Relaxed point defects in BaZn2Sb2 (Pnma)

Each is one defect in a periodic cell, named by the atoms that it adds and removes. Nearby atoms may have rearranged, and its site needn't be the most stable one. Unless it was free, the lattice is the bulk crystal's, which may come from another functional.

One Sb vacancy (Ba12Sb23Zn24, charge -3), relaxed in r2SCAN+rVV10:
59
Lattice="-10.5227 0 0 0 0 -11.5771 0 -13.485 0" pbc="T T T"
Sb -1.644 -12.292 -11.192
Zn -4.35 -12.291 -11.118
Sb -1.585 -7.865 -11.128
Zn -4.206 -3.395 -11.071
Sb -1.522 -3.341 -11.15
Zn -4.278 -8.005 -10.987
Zn -0.486 -10.11 -10.17
Zn -0.55 -5.61 -10.176
Zn -0.531 -1.037 -10.159
Sb -4.954 -1.159 -9.759
Sb -4.964 -5.651 -9.706
Sb -5.109 -10.168 -9.575
Ba -7.916 -3.356 -9.569
Ba -7.924 -7.925 -9.518
Ba -7.831 -12.396 -9.434
Ba -2.726 -12.364 -7.867
Ba -2.645 -3.385 -7.861
Ba -2.754 -7.946 -7.795
Sb -10.279 -5.578 -7.651
Sb -10.234 -10.137 -7.615
Sb -10.123 -0.967 -7.627
Zn -5.892 -5.464 -7.161
Zn -5.8 -0.686 -7.194
Zn -9.51 -7.827 -6.352
Zn -9.47 -3.297 -6.414
Sb -6.854 -7.748 -6.299
Sb -6.792 -3.118 -6.291
Zn -9.001 -12.117 -6.164
Zn -6.379 -11.982 -6.208
Sb -4.136 -10.294 -5.502
Sb -3.701 -5.664 -5.373
Sb -3.673 -1.19 -5.393
Zn -1.294 -10.103 -5.335
Zn -0.992 -1.105 -5.281
Zn -1.025 -5.578 -5.204
Zn -4.837 -7.932 -4.5
Zn -4.755 -3.404 -4.444
Zn -3.742 -12.417 -4.017
Sb -0.396 -12.284 -3.995
Sb -0.348 -7.846 -3.944
Sb -0.229 -3.34 -3.923
Ba -7.921 -0.944 -3.872
Ba -7.834 -9.979 -3.773
Ba -7.848 -5.512 -3.801
Ba -2.611 -10.025 -2.169
Sb -5.618 -12.316 -2.052
Ba -2.587 -5.593 -2.059
Ba -2.527 -1.16 -2.053
Sb -5.52 -7.809 -1.911
Sb -5.556 -3.295 -1.908
Zn -10.076 -12.339 -1.459
Zn -9.966 -7.912 -1.418
Zn -9.904 -3.369 -1.395
Zn -6.259 -5.574 -0.567
Zn -6.249 -1 -0.599
Zn -6.159 -10.118 -0.534
Sb -8.889 -10.164 -0.441
Sb -8.927 -5.652 -0.431
Sb -8.942 -1.069 -0.446

One Sb vacancy (Ba12Sb23Zn24, charge +1), loosely relaxed in r2SCAN+rVV10:
59
Lattice="-10.5227 0 0 0 0 -11.5771 0 -13.485 0" pbc="T T T"
Sb -1.575 -12.326 -11.172
Sb -1.574 -7.885 -11.076
Sb -1.576 -3.295 -11.087
Zn -4.254 -12.358 -10.958
Zn -4.252 -7.921 -10.959
Zn -4.253 -3.325 -10.953
Zn -0.579 -5.59 -10.155
Zn -0.459 -1.058 -10.153
Zn -0.44 -10.119 -10.141
Ba -7.958 -12.375 -9.705
Sb -5.026 -5.632 -9.735
Sb -5.074 -10.185 -9.554
Ba -7.959 -7.883 -9.562
Ba -7.992 -3.408 -9.568
Sb -5.067 -1.083 -9.561
Ba -2.583 -12.358 -7.871
Ba -2.7 -7.864 -7.792
Ba -2.65 -3.364 -7.789
Sb -10.12 -10.258 -7.586
Sb -10.28 -5.622 -7.627
Sb -10.153 -0.988 -7.609
Zn -5.77 -5.597 -7.2
Zn -6.205 -0.688 -7.053
Zn -6.183 -10.543 -7.024
Zn -8.469 -12.384 -6.461
Zn -9.468 -7.905 -6.387
Zn -9.498 -3.32 -6.398
Sb -6.81 -7.948 -6.274
Sb -6.84 -3.285 -6.276
Sb -3.804 -10.176 -5.402
Sb -3.843 -1.061 -5.415
Zn -1.046 -10.215 -5.258
Sb -3.76 -5.623 -5.315
Zn -1.068 -1.029 -5.279
Zn -1.089 -5.639 -5.206
Zn -4.792 -7.902 -4.4
Zn -4.797 -3.351 -4.414
Sb -10.473 -12.37 -4.151
Zn -4.416 -12.358 -4.164
Sb -0.334 -7.914 -3.979
Sb -0.358 -3.334 -3.998
Ba -7.893 -5.635 -3.823
Ba -7.777 -10.076 -3.731
Ba -7.77 -1.163 -3.727
Ba -2.585 -10.052 -2.052
Ba -2.589 -5.589 -2
Ba -2.577 -1.127 -2.033
Sb -5.583 -12.356 -1.858
Sb -5.524 -7.851 -1.833
Sb -5.52 -3.372 -1.84
Zn -10.033 -12.379 -1.506
Zn -10.04 -3.373 -1.471
Zn -10.039 -7.91 -1.445
Zn -6.367 -5.615 -0.573
Sb -8.96 -10.136 -0.494
Zn -6.255 -10.103 -0.475
Sb -9.047 -5.639 -0.505
Sb -8.978 -1.148 -0.498
Zn -6.27 -1.148 -0.48

One Sb vacancy (Ba12Sb23Zn24, charge -1), relaxed in r2SCAN+rVV10:
59
Lattice="-10.5227 0 0 0 0 -11.5771 0 -13.485 0" pbc="T T T"
Sb -1.755 -12.31 -11.156
Zn -4.476 -12.437 -11.061
Zn -4.298 -7.956 -11.056
Sb -1.589 -7.823 -11.138
Sb -1.556 -3.31 -11.115
Zn -4.245 -3.344 -10.986
Zn -0.469 -10.107 -10.331
Zn -0.556 -5.581 -10.162
Zn -0.585 -1.01 -10.184
Sb -5.081 -10.153 -9.761
Sb -4.968 -5.632 -9.723
Ba -7.894 -7.902 -9.583
Sb -5 -1.173 -9.561
Ba -7.899 -12.337 -9.523
Ba -7.946 -3.362 -9.529
Ba -2.765 -12.293 -7.821
Ba -2.722 -7.854 -7.838
Ba -2.677 -3.307 -7.774
Sb -10.325 -10.09 -7.712
Sb -10.299 -5.602 -7.632
Sb -10.299 -1.053 -7.642
Zn -5.7 -10.09 -7.21
Zn -5.813 -5.581 -7.2
Zn -5.829 -1.092 -7.066
Zn -9.51 -12.268 -6.366
Zn -9.479 -7.868 -6.404
Zn -9.524 -3.328 -6.372
Sb -6.849 -12.295 -6.205
Sb -6.81 -7.849 -6.25
Sb -6.865 -3.362 -6.194
Sb -3.694 -10.051 -5.287
Sb -3.7 -5.541 -5.335
Zn -1.033 -10.105 -5.203
Zn -1.032 -5.597 -5.172
Zn -1.058 -1.054 -5.189
Sb -3.738 -0.976 -5.245
Zn -4.696 -7.78 -4.312
Zn -4.703 -3.289 -4.348
Zn -4.902 -12.205 -4.159
Sb -0.231 -12.317 -3.897
Sb -0.228 -7.848 -3.922
Sb -0.249 -3.318 -3.902
Ba -7.803 -10.05 -3.727
Ba -7.818 -5.604 -3.716
Ba -7.858 -1.069 -3.729
Ba -2.629 -10.032 -2.031
Ba -2.636 -5.573 -2.007
Ba -2.55 -1.096 -2.029
Zn -5.426 -12.412 -1.789
Sb -5.601 -7.881 -1.828
Sb -5.571 -3.209 -1.818
Zn -9.962 -7.939 -1.368
Zn -9.955 -3.356 -1.369
Zn -10.092 -12.304 -1.325
Zn -6.267 -5.577 -0.576
Sb -8.821 -10.173 -0.462
Sb -8.954 -5.626 -0.425
Sb -8.935 -1.061 -0.421
Zn -6.21 -0.883 -0.438

One Sb vacancy (Ba12Sb23Zn24, charge -2, atomic moments summing to 0.4 μB), loosely relaxed in r2SCAN+rVV10:
59
Lattice="-10.5227 0 0 0 0 -11.5771 0 -13.485 0" pbc="T T T"
Zn -4.424 -12.379 -11.139
Sb -1.698 -12.324 -11.105
Sb -1.593 -7.829 -11.141
Sb -1.587 -3.322 -11.116
Zn -4.303 -7.95 -11.048
Zn -4.266 -3.339 -10.985
Zn -0.436 -10.107 -10.339
Zn -0.566 -5.583 -10.167
Zn -0.568 -1.046 -10.167
Sb -5.068 -10.153 -9.742
Sb -4.967 -5.637 -9.703
Ba -7.915 -7.914 -9.562
Sb -4.997 -1.139 -9.607
Ba -7.922 -12.331 -9.536
Ba -7.936 -3.357 -9.515
Ba -2.799 -12.278 -7.835
Ba -2.734 -7.845 -7.846
Ba -2.708 -3.273 -7.802
Sb -10.329 -10.083 -7.705
Sb -10.293 -5.598 -7.637
Sb -10.32 -1.071 -7.62
Zn -5.69 -10.102 -7.192
Zn -5.817 -5.599 -7.175
Zn -5.819 -1.12 -7.097
Zn -9.504 -12.277 -6.377
Zn -9.483 -7.868 -6.388
Zn -9.523 -3.333 -6.358
Sb -6.847 -12.323 -6.243
Sb -6.813 -7.866 -6.234
Sb -6.867 -3.376 -6.183
Sb -3.676 -10.023 -5.294
Sb -3.683 -5.511 -5.34
Zn -1.024 -10.099 -5.188
Zn -1.022 -5.59 -5.167
Zn -1.078 -1.054 -5.163
Sb -3.746 -0.966 -5.246
Zn -4.684 -7.759 -4.326
Zn -4.714 -3.275 -4.344
Zn -4.894 -12.189 -4.182
Sb -0.222 -12.323 -3.887
Sb -0.223 -7.842 -3.907
Sb -0.259 -3.314 -3.889
Ba -7.769 -10.092 -3.708
Ba -7.805 -5.634 -3.697
Ba -7.818 -1.062 -3.719
Ba -2.659 -10.085 -2.015
Ba -2.642 -5.579 -2.01
Ba -2.607 -1.039 -1.995
Zn -5.466 -12.406 -1.866
Sb -5.605 -7.887 -1.851
Sb -5.589 -3.234 -1.817
Zn -9.941 -7.937 -1.36
Zn -9.968 -3.357 -1.361
Zn -10.064 -12.292 -1.307
Zn -6.258 -5.607 -0.575
Sb -8.77 -10.155 -0.458
Zn -6.253 -0.854 -0.523
Sb -8.943 -5.623 -0.417
Sb -8.96 -1.085 -0.404

One Ba vacancy (Ba11Sb24Zn24, charge -2), relaxed in r2SCAN+rVV10:
59
Lattice="-10.5227 0 0 0 0 -11.5771 0 -13.485 0" pbc="T T T"
Sb -1.542 -7.858 -11.172
Sb -1.551 -3.348 -11.175
Sb -1.593 -12.341 -11.148
Zn -4.26 -12.371 -11.021
Zn -4.206 -7.882 -11.015
Zn -4.214 -3.377 -11.022
Zn -0.49 -10.122 -10.196
Zn -0.549 -5.599 -10.211
Zn -0.504 -1.083 -10.193
Sb -4.941 -10.12 -9.705
Sb -4.956 -5.639 -9.684
Sb -4.952 -1.158 -9.707
Ba -7.935 -8.007 -9.514
Ba -7.936 -3.28 -9.515
Ba -2.663 -7.878 -7.857
Ba -2.67 -3.368 -7.86
Ba -2.702 -12.364 -7.836
Sb -10.305 -10.115 -7.65
Sb -10.265 -5.624 -7.683
Sb -10.308 -1.134 -7.65
Zn -5.826 -10.109 -7.223
Zn -5.863 -5.62 -7.182
Zn -5.826 -1.122 -7.222
Zn -9.443 -12.363 -6.519
Zn -9.54 -7.872 -6.352
Zn -9.54 -3.365 -6.354
Sb -6.827 -12.359 -6.315
Sb -6.867 -7.872 -6.205
Sb -6.866 -3.368 -6.21
Sb -3.685 -5.622 -5.377
Sb -3.705 -10.112 -5.343
Sb -3.707 -1.133 -5.343
Zn -1.046 -10.092 -5.227
Zn -1.014 -5.617 -5.222
Zn -1.05 -1.146 -5.225
Zn -4.819 -12.367 -4.441
Zn -4.715 -7.864 -4.397
Zn -4.717 -3.385 -4.392
Sb -0.239 -12.356 -3.97
Sb -0.268 -7.853 -3.886
Sb -0.264 -3.375 -3.886
Ba -7.843 -10.144 -3.723
Ba -7.835 -5.611 -3.713
Ba -7.847 -1.09 -3.725
Ba -2.587 -10.101 -2.05
Ba -2.594 -5.593 -2.056
Ba -2.592 -1.079 -2.047
Sb -5.535 -12.334 -1.887
Sb -5.542 -7.86 -1.868
Sb -5.553 -3.328 -1.866
Zn -10.02 -12.384 -1.419
Zn -9.892 -7.932 -1.38
Zn -9.892 -3.359 -1.378
Zn -6.29 -10.153 -0.491
Zn -6.247 -5.604 -0.532
Zn -6.304 -1.045 -0.487
Sb -8.93 -10.2 -0.398
Sb -8.906 -5.643 -0.397
Sb -8.941 -1.085 -0.395

One Zn vacancy (Ba12Sb24Zn23, charge -2), loosely relaxed in r2SCAN+rVV10:
59
Lattice="-10.5227 0 0 0 0 -11.5771 0 -13.485 0" pbc="T T T"
Sb -1.603 -7.831 -11.198
Sb -1.609 -3.368 -11.196
Sb -1.597 -12.338 -11.077
Zn -4.258 -12.372 -11.013
Zn -4.265 -7.886 -11.034
Zn -4.275 -3.379 -11.031
Zn -0.566 -5.6 -10.198
Zn -0.576 -10.041 -10.12
Zn -0.591 -1.156 -10.116
Sb -5 -10.131 -9.68
Sb -4.981 -5.642 -9.68
Sb -5.008 -1.148 -9.684
Ba -7.957 -7.923 -9.501
Ba -7.961 -3.364 -9.498
Ba -7.998 -12.389 -9.397
Ba -2.619 -7.907 -7.866
Ba -2.623 -3.346 -7.864
Ba -2.621 -12.367 -7.803
Sb -10.179 -10.179 -7.662
Sb -10.231 -5.633 -7.682
Sb -10.189 -1.072 -7.657
Zn -5.847 -5.613 -7.162
Zn -5.8 -10.165 -7.119
Zn -5.799 -1.067 -7.121
Zn -9.538 -7.919 -6.407
Zn -9.546 -3.334 -6.409
Sb -6.941 -12.361 -6.196
Sb -6.853 -7.873 -6.213
Sb -6.857 -3.358 -6.212
Sb -3.609 -10.109 -5.357
Sb -3.662 -5.623 -5.384
Sb -3.609 -1.146 -5.354
Zn -0.918 -10.181 -5.268
Zn -0.915 -1.052 -5.256
Zn -0.985 -5.615 -5.232
Zn -4.782 -12.371 -4.54
Zn -4.694 -7.881 -4.424
Zn -4.705 -3.372 -4.42
Sb -0.219 -12.351 -3.879
Sb -0.267 -7.863 -3.918
Sb -0.258 -3.359 -3.915
Ba -7.894 -10.149 -3.764
Ba -7.893 -1.088 -3.759
Ba -7.866 -5.618 -3.739
Ba -2.548 -10.131 -2.071
Ba -2.597 -5.592 -2.085
Ba -2.554 -1.05 -2.066
Sb -5.516 -12.338 -1.916
Sb -5.558 -7.857 -1.898
Sb -5.567 -3.336 -1.895
Zn -10.073 -12.377 -1.36
Zn -9.956 -7.881 -1.4
Zn -9.949 -3.394 -1.396
Zn -6.293 -10.128 -0.562
Zn -6.298 -1.077 -0.563
Zn -6.258 -5.605 -0.55
Sb -8.962 -10.139 -0.407
Sb -8.923 -5.639 -0.407
Sb -8.969 -1.132 -0.402

One Zn vacancy (Ba12Sb24Zn23, charge -1, atomic moments summing to 0.5 μB), loosely relaxed in r2SCAN+rVV10:
59
Lattice="-10.5227 0 0 0 0 -11.5771 0 -13.485 0" pbc="T T T"
Sb -1.586 -7.824 -11.182
Sb -1.584 -3.354 -11.169
Sb -1.582 -12.333 -11.064
Zn -4.24 -12.376 -11.009
Zn -4.246 -7.886 -11.03
Zn -4.246 -3.377 -11.018
Zn -0.551 -5.591 -10.181
Zn -0.569 -10.034 -10.102
Zn -0.559 -1.139 -10.103
Sb -5.008 -10.134 -9.701
Sb -4.993 -5.641 -9.706
Sb -5.007 -1.146 -9.7
Ba -7.967 -7.916 -9.511
Ba -7.966 -3.372 -9.519
Ba -8.009 -12.381 -9.427
Ba -2.63 -7.898 -7.852
Ba -2.643 -12.363 -7.795
Ba -2.635 -3.35 -7.846
Sb -10.237 -5.598 -7.663
Sb -10.183 -10.165 -7.638
Sb -10.192 -1.037 -7.629
Zn -5.8 -10.138 -7.153
Zn -5.812 -5.597 -7.183
Zn -5.775 -1.043 -7.141
Zn -9.531 -7.887 -6.411
Zn -9.515 -3.302 -6.411
Sb -6.927 -12.347 -6.211
Sb -6.842 -7.855 -6.233
Sb -6.828 -3.341 -6.239
Sb -3.677 -5.637 -5.364
Zn -0.944 -10.215 -5.259
Sb -3.648 -10.129 -5.34
Sb -3.62 -1.149 -5.334
Zn -1.004 -5.64 -5.227
Zn -0.93 -1.079 -5.243
Zn -4.789 -12.398 -4.495
Zn -4.716 -7.892 -4.406
Zn -4.713 -3.382 -4.405
Sb -0.193 -12.375 -3.907
Sb -0.274 -7.896 -3.942
Sb -0.255 -3.383 -3.934
Ba -7.877 -10.139 -3.77
Ba -7.849 -5.616 -3.754
Ba -7.867 -1.098 -3.76
Ba -2.54 -10.127 -2.058
Ba -2.59 -5.591 -2.078
Ba -2.54 -1.06 -2.054
Sb -5.511 -12.341 -1.894
Sb -5.55 -7.857 -1.88
Sb -5.543 -3.337 -1.874
Zn -10.103 -12.388 -1.377
Zn -9.974 -7.902 -1.419
Zn -9.972 -3.402 -1.41
Zn -6.317 -10.127 -0.568
Zn -6.287 -5.604 -0.56
Zn -6.316 -1.081 -0.563
Sb -8.985 -10.154 -0.424
Sb -8.951 -5.652 -0.431
Sb -8.986 -1.136 -0.425

One interstitial Sb atom (Ba12Sb25Zn24, charge +1), loosely relaxed in r2SCAN+rVV10:
61
Lattice="-10.5227 0 0 0 0 -11.5771 0 -13.485 0" pbc="T T T"
Sb -1.524 -12.364 -11.158
Sb -1.509 -7.811 -11.186
Sb -1.537 -3.368 -11.175
Zn -4.158 -12.452 -11.078
Zn -4.152 -7.862 -11.083
Zn -4.179 -3.46 -11.124
Zn -0.547 -10.086 -10.241
Zn -0.5 -5.586 -10.176
Zn -0.56 -1.121 -10.182
Sb -4.797 -10.153 -9.778
Sb -4.878 -1.241 -9.779
Sb -4.919 -5.648 -9.747
Ba -7.742 -12.523 -9.582
Ba -7.837 -7.9 -9.547
Ba -7.903 -3.458 -9.49
Ba -2.78 -12.449 -7.856
Ba -2.662 -7.731 -7.891
Ba -2.602 -3.399 -7.861
Sb -10.222 -5.627 -7.667
Sb -10.275 -1.193 -7.685
Sb -0.181 -10.121 -7.642
Zn -5.399 -9.688 -7.315
Zn -5.676 -1.355 -7.308
Zn -5.677 -5.461 -7.249
Sb -7.994 -10.358 -6.885
Zn -9.502 -7.838 -6.344
Zn -9.502 -3.393 -6.349
Zn -9.537 -12.648 -6.181
Sb -6.739 -7.613 -6.228
Sb -6.843 -3.398 -6.191
Sb -6.809 -12.846 -6.1
Sb -3.675 -5.643 -5.355
Sb -3.7 -1.152 -5.352
Sb -3.75 -10.138 -5.293
Zn -1.001 -5.675 -5.223
Zn -1.031 -1.135 -5.222
Zn -1.106 -10.154 -5.084
Zn -4.752 -12.401 -4.359
Zn -4.726 -3.403 -4.424
Zn -4.695 -7.861 -4.334
Sb -0.202 -7.924 -3.914
Sb -0.295 -3.396 -3.929
Sb -0.281 -12.378 -3.844
Ba -7.876 -5.633 -3.678
Ba -7.721 -10.17 -3.575
Ba -7.934 -1.28 -3.598
Ba -2.567 -5.613 -2.08
Ba -2.635 -10.099 -1.977
Ba -2.593 -1.128 -2.049
Sb -5.524 -3.402 -1.908
Sb -5.558 -12.403 -1.82
Sb -5.547 -7.847 -1.837
Zn -9.908 -12.465 -1.35
Zn -9.906 -7.951 -1.388
Zn -9.992 -3.455 -1.402
Zn -6.252 -10.121 -0.482
Zn -6.287 -5.603 -0.54
Zn -6.282 -1.22 -0.548
Sb -8.934 -5.683 -0.414
Sb -8.938 -1.245 -0.365
Sb -8.92 -10.204 -0.345

One interstitial Sb atom (Ba12Sb25Zn24, charge -1), loosely relaxed in r2SCAN+rVV10:
61
Lattice="-10.5227 0 0 0 0 -11.5771 0 -13.485 0" pbc="T T T"
Sb -1.563 -12.288 -11.201
Sb -1.586 -7.766 -11.227
Sb -1.725 -3.198 -11.246
Zn -4.208 -12.319 -11.125
Zn -4.225 -7.845 -11.065
Zn -4.371 -3.264 -11.136
Zn -0.6 -10.012 -10.268
Zn -0.653 -5.46 -10.341
Zn -0.611 -1.069 -10.166
Sb -4.899 -10.119 -9.76
Sb -4.998 -5.608 -9.756
Sb -5.102 -0.994 -9.79
Ba -7.791 -8.006 -9.612
Ba -7.99 -12.381 -9.528
Ba -8.015 -3.425 -9.5
Ba -2.601 -12.309 -7.878
Ba -2.638 -7.746 -7.87
Ba -3.356 -3.177 -7.903
Sb -10.271 -10.108 -7.778
Sb -0.636 -4.83 -7.825
Sb -10.248 -1.009 -7.679
Zn -5.614 -10.199 -7.257
Zn -5.964 -5.648 -7.235
Zn -5.826 -0.922 -7.2
Sb -8.752 -6.003 -7.098
Zn -9.518 -12.269 -6.425
Zn -9.456 -3.197 -6.309
Sb -6.75 -3.188 -6.272
Sb -6.856 -12.244 -6.224
Zn -9.294 -8.316 -6.166
Sb -6.614 -8.098 -6.122
Sb -3.528 -10.048 -5.395
Sb -3.677 -1.005 -5.362
Zn -0.882 -10.12 -5.268
Sb -3.812 -5.58 -5.325
Zn -1.016 -1.122 -5.288
Zn -1.138 -5.568 -5.224
Zn -4.704 -12.234 -4.461
Zn -4.687 -3.267 -4.391
Zn -4.631 -7.877 -4.309
Sb -0.243 -7.822 -3.964
Sb -0.26 -3.369 -3.959
Sb -0.21 -12.363 -3.946
Ba -7.781 -5.619 -3.793
Ba -7.881 -1.072 -3.771
Ba -7.829 -10.146 -3.635
Ba -2.539 -10.055 -2.117
Ba -2.686 -5.515 -2.067
Ba -2.575 -1.004 -2.144
Sb -5.533 -12.341 -1.936
Sb -5.646 -3.319 -1.935
Sb -5.58 -7.869 -1.843
Zn -9.971 -12.401 -1.421
Zn -9.965 -7.906 -1.442
Zn -10.039 -3.403 -1.43
Zn -6.332 -5.583 -0.558
Zn -6.376 -1.09 -0.618
Zn -6.278 -10.166 -0.54
Sb -8.957 -10.164 -0.432
Sb -8.993 -5.652 -0.432
Sb -9.013 -1.175 -0.44

One interstitial Sb atom (Ba12Sb25Zn24, charge -3), loosely relaxed in r2SCAN+rVV10:
61
Lattice="-10.5227 0 0 0 0 -11.5771 0 -13.485 0" pbc="T T T"
Zn -4.003 -12.177 -11.172
Sb -1.319 -12.131 -11.198
Sb -1.683 -7.882 -11.226
Sb -1.334 -3.587 -11.188
Zn -4.024 -3.478 -11.164
Zn -4.353 -7.869 -10.967
Zn -0.471 -9.902 -10.197
Zn -0.527 -5.835 -10.183
Sb -3.597 -1.074 -10.172
Zn -0.715 -1.116 -10.197
Sb -5.015 -10.174 -9.694
Sb -4.986 -5.558 -9.705
Ba -8.42 -12.2 -9.523
Ba -7.859 -7.874 -9.466
Ba -8.468 -3.497 -9.516
Sb -6.302 -1.135 -9.534
Ba -2.783 -7.865 -7.868
Ba -2.648 -3.398 -7.873
Ba -2.616 -12.326 -7.83
Sb -10.332 -10.01 -7.635
Sb -10.351 -5.737 -7.635
Sb -10.334 -1.128 -7.613
Zn -5.891 -10.16 -7.183
Zn -5.886 -5.586 -7.204
Zn -6.032 -1.156 -6.976
Zn -9.622 -12.283 -6.315
Zn -9.483 -7.859 -6.288
Zn -9.659 -3.427 -6.299
Sb -6.835 -7.863 -6.203
Sb -6.971 -12.325 -6.144
Sb -7.006 -3.457 -6.145
Sb -3.757 -10.142 -5.382
Sb -3.759 -5.577 -5.384
Sb -3.768 -1.131 -5.353
Zn -1.091 -10.075 -5.224
Zn -1.106 -5.615 -5.225
Zn -1.094 -1.121 -5.193
Zn -4.786 -12.377 -4.355
Zn -4.67 -7.861 -4.431
Zn -4.815 -3.361 -4.351
Sb -0.36 -12.302 -3.924
Sb -0.319 -7.839 -3.929
Sb -0.381 -3.402 -3.898
Ba -7.817 -10.106 -3.682
Ba -7.841 -5.657 -3.654
Ba -7.946 -1.14 -3.719
Ba -2.62 -10.096 -2.128
Ba -2.658 -5.606 -2.095
Ba -2.514 -1.1 -1.98
Sb -5.488 -7.868 -1.917
Sb -5.558 -12.385 -1.812
Sb -5.578 -3.356 -1.806
Zn -9.879 -12.222 -1.475
Zn -9.88 -3.505 -1.455
Zn -10.045 -7.854 -1.427
Zn -6.221 -10.087 -0.561
Sb -9.19 -1.123 -0.563
Zn -6.541 -1.135 -0.585
Sb -8.873 -9.978 -0.469
Zn -6.232 -5.669 -0.548
Sb -8.884 -5.741 -0.427

One interstitial Sb atom (Ba12Sb25Zn24, charge -2, atomic moments summing to 0.4 μB), loosely relaxed in r2SCAN+rVV10:
61
Lattice="-10.5227 0 0 0 0 -11.5771 0 -13.485 0" pbc="T T T"
Zn -4.009 -12.172 -11.183
Sb -1.332 -12.156 -11.196
Sb -1.667 -7.872 -11.209
Sb -1.368 -3.558 -11.191
Zn -4.05 -3.464 -11.173
Zn -4.337 -7.862 -10.973
Zn -0.466 -9.925 -10.191
Zn -0.522 -5.8 -10.18
Sb -3.601 -1.056 -10.153
Zn -0.684 -1.119 -10.163
Sb -5.009 -10.172 -9.698
Sb -5.003 -5.557 -9.713
Ba -8.373 -12.225 -9.519
Ba -7.87 -7.883 -9.481
Ba -8.464 -3.538 -9.508
Sb -6.285 -1.229 -9.532
Ba -2.789 -7.864 -7.859
Ba -2.671 -3.396 -7.863
Ba -2.625 -12.315 -7.813
Sb -10.332 -10.032 -7.633
Sb -10.358 -5.729 -7.626
Sb -10.321 -1.132 -7.606
Zn -5.884 -10.151 -7.193
Zn -5.885 -5.583 -7.209
Zn -6.028 -1.143 -6.973
Zn -9.599 -12.294 -6.308
Zn -9.486 -7.869 -6.297
Zn -9.632 -3.43 -6.292
Sb -6.838 -7.863 -6.213
Sb -6.957 -12.314 -6.142
Sb -6.986 -3.447 -6.139
Sb -3.757 -10.129 -5.376
Sb -3.765 -5.58 -5.38
Sb -3.77 -1.124 -5.358
Zn -1.097 -10.079 -5.222
Zn -1.116 -5.622 -5.22
Zn -1.105 -1.128 -5.209
Zn -4.78 -12.367 -4.354
Zn -4.691 -7.857 -4.428
Zn -4.805 -3.356 -4.353
Sb -0.362 -12.317 -3.927
Sb -0.313 -7.845 -3.928
Sb -0.377 -3.396 -3.901
Ba -7.823 -10.093 -3.694
Ba -7.85 -5.654 -3.677
Ba -7.956 -1.132 -3.736
Ba -2.614 -10.087 -2.119
Ba -2.652 -5.604 -2.091
Ba -2.528 -1.091 -1.988
Sb -5.489 -7.853 -1.911
Sb -5.552 -12.372 -1.816
Sb -5.574 -3.337 -1.815
Zn -9.902 -12.251 -1.48
Zn -9.909 -3.493 -1.457
Zn -10.043 -7.867 -1.424
Zn -6.226 -10.077 -0.563
Zn -6.245 -5.646 -0.556
Sb -9.169 -1.132 -0.552
Zn -6.533 -1.117 -0.588
Sb -8.875 -10.009 -0.471
Sb -8.891 -5.734 -0.44

One interstitial Ba atom (Ba13Sb24Zn24, charge +2), relaxed in r2SCAN+rVV10:
61
Lattice="-10.5227 0 0 0 0 -11.5771 0 -13.485 0" pbc="T T T"
Sb -1.433 -3.362 -11.393
Zn -3.947 -3.35 -11.372
Sb -1.433 -12.3 -11.198
Zn -4.098 -12.196 -11.177
Zn -4.097 -8.082 -11.157
Sb -1.43 -7.903 -11.189
Zn -0.417 -10.104 -10.155
Ba -6.649 -3.373 -10.092
Zn -1.54 -5.65 -9.9
Zn -1.408 -1.079 -9.917
Sb -4.45 -5.745 -9.793
Sb -4.429 -1.043 -9.785
Sb -4.958 -10.151 -9.688
Ba -7.932 -12.375 -9.506
Ba -7.947 -7.938 -9.504
Ba -9.594 -3.447 -9.415
Ba -2.687 -12.236 -7.777
Ba -2.702 -8.048 -7.782
Ba -2.774 -3.374 -7.657
Sb -10.232 -10.167 -7.628
Sb -10.505 -5.832 -7.563
Sb -10.469 -1.025 -7.564
Zn -5.711 -5.635 -7.338
Zn -5.705 -1.111 -7.337
Zn -5.822 -10.114 -7.161
Sb -6.958 -3.376 -6.554
Sb -6.805 -12.403 -6.281
Zn -9.474 -12.339 -6.294
Zn -9.49 -7.98 -6.29
Sb -6.816 -7.827 -6.283
Zn -9.669 -3.421 -6.202
Sb -3.726 -5.675 -5.364
Sb -3.724 -1.123 -5.362
Sb -3.659 -10.145 -5.319
Zn -0.972 -10.113 -5.178
Zn -1.052 -5.632 -5.115
Zn -1.054 -1.119 -5.128
Zn -4.771 -3.4 -4.576
Zn -4.72 -12.374 -4.454
Zn -4.718 -7.917 -4.45
Sb -0.187 -12.374 -3.87
Sb -0.183 -7.845 -3.854
Ba -7.766 -5.61 -3.788
Sb -0.254 -3.371 -3.783
Ba -7.793 -1.145 -3.784
Ba -7.799 -10.122 -3.747
Ba -2.461 -10.1 -2.092
Ba -2.581 -5.72 -2.11
Ba -2.563 -0.995 -2.113
Sb -5.443 -12.244 -1.951
Sb -5.449 -3.349 -1.996
Sb -5.433 -7.963 -1.944
Zn -9.831 -12.45 -1.355
Zn -9.635 -3.411 -1.377
Zn -9.829 -7.837 -1.342
Zn -6.043 -5.733 -0.75
Zn -6.079 -0.975 -0.739
Zn -6.248 -10.107 -0.516
Sb -8.871 -10.147 -0.439
Sb -8.657 -5.654 -0.365
Sb -8.693 -1.152 -0.35
